Relaxed crystal structures

AlMoO3 (P21/m), relaxed in r2SCAN+U+rVV10:
{"group": "P2_1/m", "cell": {"a": 5.099, "b": 3.303, "c": 7.15, "beta": 102.19}, "sites": [["Al", "2e", -0.0049, 0.25, 0.168], ["Mo", "2e", 0.5082, 0.25, 0.674], ["O", "2e", 0.2549, 0.25, 0.3933], ["O", "2e", 0.6863, 0.25, 0.2335], ["O", "2e", 0.8765, 0.25, 0.8901]]}

InMoO3 (P21/m), relaxed in r2SCAN+U+rVV10:
{"group": "P2_1/m", "cell": {"a": 5.591, "b": 3.403, "c": 7.733, "beta": 104.02}, "sites": [["In", "2e", -0.0328, 0.25, 0.1797], ["Mo", "2e", 0.5238, 0.25, 0.6675], ["O", "2e", 0.2795, 0.25, 0.4088], ["O", "2e", 0.6428, 0.25, 0.2463], ["O", "2e", 0.8458, 0.25, 0.8847]]}

GaCrO3 (P21/m), relaxed in r2SCAN+U+rVV10:
{"group": "P2_1/m", "cell": {"a": 5.078, "b": 3.086, "c": 7.426, "beta": 104.52}, "sites": [["Ga", "2e", -0.0045, 0.25, 0.1769], ["Cr", "2e", 0.4977, 0.25, 0.6688], ["O", "2e", 0.2927, 0.25, 0.4067], ["O", "2e", 0.6823, 0.25, 0.2466], ["O", "2e", 0.8335, 0.25, 0.8874]]}

AlCrO3 (P21/m), relaxed in r2SCAN+U+rVV10:
{"group": "P2_1/m", "cell": {"a": 4.949, "b": 3.067, "c": 7.23, "beta": 104.56}, "sites": [["Al", "2e", 0.007, 0.25, 0.172], ["Cr", "2e", 0.4895, 0.25, 0.6712], ["O", "2e", 0.2867, 0.25, 0.4001], ["O", "2e", 0.6987, 0.25, 0.2442], ["O", "2e", 0.8419, 0.25, 0.8916]]}

GaMoO3 (P21/m), relaxed in r2SCAN+U+rVV10:
{"group": "P2_1/m", "cell": {"a": 5.23, "b": 3.323, "c": 7.377, "beta": 102.6}, "sites": [["Ga", "2e", -0.0122, 0.25, 0.1725], ["Mo", "2e", 0.5109, 0.25, 0.6725], ["O", "2e", 0.2658, 0.25, 0.3986], ["O", "2e", 0.6754, 0.25, 0.2368], ["O", "2e", 0.8637, 0.25, 0.888]]}

CoAlO3 (P21/m), relaxed in r2SCAN+U+rVV10:
{"group": "P2_1/m", "cell": {"a": 4.825, "b": 2.966, "c": 7.093, "beta": 103.91}, "sites": [["Al", "2e", -0.0052, 0.25, 0.1778], ["Co", "2e", 0.5102, 0.25, 0.669], ["O", "2e", 0.283, 0.25, 0.4108], ["O", "2e", 0.6743, 0.25, 0.2437], ["O", "2e", 0.8394, 0.25, 0.8869]]}

AlMoO3 (P21/m), relaxed in r2SCAN:
{"group": "P2_1/m", "cell": {"a": 5.159, "b": 3.057, "c": 7.14, "beta": 101.44}, "sites": [["Al", "2e", -0.017, 0.25, 0.1699], ["Mo", "2e", 0.5182, 0.25, 0.6475], ["O", "2e", 0.2203, 0.25, 0.406], ["O", "2e", 0.676, 0.25, 0.2339], ["O", "2e", 0.8608, 0.25, 0.8876]]}

AlCrO3 (P21/m), relaxed in r2SCAN:
{"group": "P2_1/m", "cell": {"a": 4.955, "b": 3.069, "c": 7.242, "beta": 104.51}, "sites": [["Al", "2e", 0.0074, 0.25, 0.1722], ["Cr", "2e", 0.489, 0.25, 0.6703], ["O", "2e", 0.2874, 0.25, 0.4001], ["O", "2e", 0.6996, 0.25, 0.2454], ["O", "2e", 0.8421, 0.25, 0.8912]]}
